Relaxed point defects in GdMg2Cu9 (P63/mmc)

Each is one defect in a periodic cell, named by the atoms that it adds and removes. Nearby atoms may have rearranged, and its site needn't be the most stable one. Unless it was free, the lattice is the bulk crystal's, which may come from another functional.

One interstitial H atom (Cu72Gd8HMg16, net moment 0.1 μB), relaxed in r2SCAN with the lattice free:
97
Lattice="-7.4273 4.2637 -16.0703 -12.3406 12.8552 -16.0709 29.7101 -17.0518 32.141" pbc="T T T"
Mg -14.808 14.27 -23.595
Cu -13.592 12.121 -22.135
Cu -11.092 12.138 -22.129
Cu -9.86 11.424 -20.096
Cu -12.345 12.858 -20.096
Cu -8.638 7.84 -18.065
Cu -9.868 10.003 -18.059
Mg -7.381 10.006 -16.596
Cu -9.876 8.543 -16.088
Mg -7.416 7.125 -15.573
Mg -9.857 11.429 -15.572
Cu -6.166 4.984 -14.103
Cu -4.93 7.124 -14.131
Cu -8.624 9.282 -14.103
Cu -6.166 9.288 -14.131
Gd -4.874 2.871 -12.066
Cu -4.956 5.75 -12.062
Gd -7.485 7.083 -12.067
Cu -5.087 8.47 -12.07
Cu -7.354 9.969 -12.062
Cu -2.456 2.836 -10.029
Cu -3.692 5.002 -10.032
Cu -1.195 5.019 -10.015
Cu -4.939 7.118 -9.987
Cu -6.175 9.283 -9.988
Mg 0.024 2.862 -8.563
Mg -2.44 7.166 -8.562
Cu -2.454 4.289 -8.045
Mg -4.926 5.712 -7.523
Mg 0.04 5.741 -7.528
Cu 0.017 1.446 -6.061
Cu -3.711 3.558 -6.064
Cu -1.21 3.579 -6.068
Cu 1.26 3.591 -6.062
Cu 3.762 3.613 -6.067
Cu -2.444 5.742 -6.066
Gd 2.497 1.447 -4.029
Cu 0.021 2.866 -4.028
Cu 4.993 2.899 -4.029
Cu -2.459 4.298 -4.031
Gd 0.043 5.745 -4.018
Cu 1.247 -0.716 -1.989
Cu 3.716 -0.706 -1.99
Cu 6.217 -0.685 -1.988
Cu 0.012 1.445 -1.991
Cu 4.982 1.478 -1.989
Cu 1.261 3.592 -1.994
Cu 3.762 3.611 -1.992
Mg 2.502 1.448 -0.527
Mg 7.469 1.478 -0.526
Cu 0.001 0 -0.014
Cu 4.972 0.025 -0.01
Cu 2.521 4.323 -0.016
Mg 7.448 -1.4 0.505
Mg 4.988 2.901 0.503
Cu 9.944 -1.389 1.941
Cu 8.692 -3.541 1.965
Cu 4.971 -1.427 1.975
Cu 3.736 0.739 1.978
Cu 6.232 0.756 1.96
Cu 8.698 0.76 1.977
Gd 9.872 -5.648 4
Cu 12.374 -4.214 4.008
Cu 10.098 -2.715 4.002
Gd 7.482 -1.451 4
Cu 5.031 0.035 4.009
Cu 9.972 0.004 4.008
Cu 7.421 1.455 4.009
H 8.681 -3.56 4.288
Cu 12.383 -5.69 6.042
Cu 13.66 -3.508 6.046
Cu 8.698 0.761 6.04
Cu 8.694 -3.54 6.06
Cu 11.183 -3.513 6.082
Cu 9.957 -1.38 6.081
Mg 14.868 -5.663 7.519
Cu 14.856 -8.518 8.035
Cu 7.442 -4.265 8.031
Cu 12.415 -4.247 8.036
Mg 9.928 -2.817 8.536
Cu 14.868 -7.079 10.011
Cu 11.145 -4.97 10.009
Cu 13.646 -4.95 10.015
Cu 12.413 -2.786 10.004
Cu 14.853 -8.525 12.043
Gd 17.355 -7.079 12.049
Cu 14.882 -5.658 12.044
Cu 12.394 -4.228 12.045
Gd 14.893 -2.781 12.039
Cu 18.572 -9.233 14.075
Cu 14.872 -7.081 14.08
Cu 16.114 -4.935 14.079
Mg 17.359 -7.079 15.545
Cu 19.811 -9.954 18.045
Cu 18.596 -7.785 18.011
Cu 23.544 -12.067 22.12
Mg 24.769 -14.213 23.589
